Relaxed structures: R-3 CaSnO3(01-12) on F-43m GaP(110)

2 cells of CaSnO3(01-12) on 3 of GaP(110), with [2-1-10] along [001]; the film is strained by −1.3% and −3.9% in the plane and +2.6% along its normal. The learned potential PET-MAD placed the film on the substrate, for up to three pairs of terminations. DFT then relaxed up to 6 Å on each side of the interface, with the rest of the substrate held and the rest of the film rigid, and the same atoms of each slab alone.

The strained slab of R-3 CaSnO3(01-12) alone (20 Ca, 60 O and 20 Sn atoms), relaxed in r2SCAN+rVV10:
100
Lattice="0 5.4344 0 -11.5282 0 0 0 0 33.6" pbc="T T F"
O -10.423 0.195 7.17
O -4.659 0.195 7.17
Ca -9.543 2.226 7.445
Ca -3.779 2.226 7.445
O -7.467 1.314 7.512
O -1.703 1.314 7.512
Sn -6.403 5.089 7.861
Sn -0.638 5.09 7.861
O -7.979 3.899 8.289
O -2.215 3.899 8.289
O -11.159 3.374 8.597
O -5.395 3.374 8.597
Sn -6.983 2.32 9.307
Sn -1.219 2.32 9.307
Ca -9.587 5.019 9.441
Ca -3.823 5.019 9.441
O -6.07 0.523 9.697
O -0.306 0.523 9.697
O -8.905 1.721 9.883
O -3.141 1.721 9.883
O -7.018 3.026 11.243
O -1.254 3.026 11.243
O -9.811 4.182 11.577
O -4.047 4.182 11.577
Ca -6.225 5.08 11.745
Ca -0.461 5.08 11.745
Sn -8.914 2.375 11.835
Sn -3.149 2.375 11.835
O -10.453 1.268 12.551
O -4.689 1.268 12.551
O -7.857 0.793 12.754
O -2.093 0.793 12.754
Sn -9.403 5.107 13.463
Sn -3.639 5.107 13.463
Ca -6.312 2.38 13.62
Ca -0.548 2.38 13.62
O -8.496 3.306 13.732
O -2.732 3.306 13.732
O -11.311 4.465 14.032
O -5.547 4.465 14.032
O -9.427 0.315 15.421
O -3.663 0.315 15.421
O -6.48 1.471 15.721
O -0.716 1.471 15.721
Ca -8.661 2.399 15.833
Ca -2.897 2.399 15.833
Sn -11.336 5.106 15.99
Sn -5.572 5.106 15.99
O -7.117 3.985 16.699
O -1.353 3.985 16.699
O -10.286 3.51 16.902
O -4.522 3.51 16.902
Sn -6.067 2.39 17.611
Sn -0.303 2.39 17.611
Ca -8.74 5.097 17.767
Ca -2.976 5.097 17.767
O -10.924 0.589 17.879
O -5.16 0.589 17.879
O -7.976 1.748 18.179
O -2.211 1.748 18.179
O -6.091 3.032 19.569
O -0.327 3.032 19.569
O -8.909 4.189 19.868
O -3.144 4.189 19.868
Ca -11.09 5.116 19.981
Ca -5.326 5.116 19.981
Sn -8 2.388 20.138
Sn -2.236 2.388 20.138
O -9.545 1.268 20.847
O -3.781 1.268 20.847
O -6.95 0.793 21.05
O -1.186 0.793 21.05
Sn -8.489 5.119 21.769
Sn -2.725 5.119 21.769
Ca -11.178 2.414 21.863
Ca -5.413 2.414 21.863
O -7.591 3.311 22.024
O -1.827 3.311 22.024
O -10.39 4.472 22.348
O -4.626 4.472 22.348
O -8.502 0.339 23.717
O -2.738 0.339 23.717
O -11.342 1.535 23.904
O -5.578 1.535 23.904
Ca -7.811 2.473 24.165
Ca -2.047 2.473 24.165
Sn -10.425 5.177 24.29
Sn -4.661 5.177 24.29
O -6.247 4.121 25.006
O -0.483 4.121 25.006
O -9.423 3.596 25.308
O -3.659 3.596 25.308
Sn -10.999 2.404 25.75
Sn -5.235 2.404 25.75
O -9.942 0.736 26.097
O -4.178 0.736 26.097
Ca -7.861 5.264 26.176
Ca -2.097 5.264 26.176
O -6.987 1.868 26.434
O -1.223 1.868 26.434
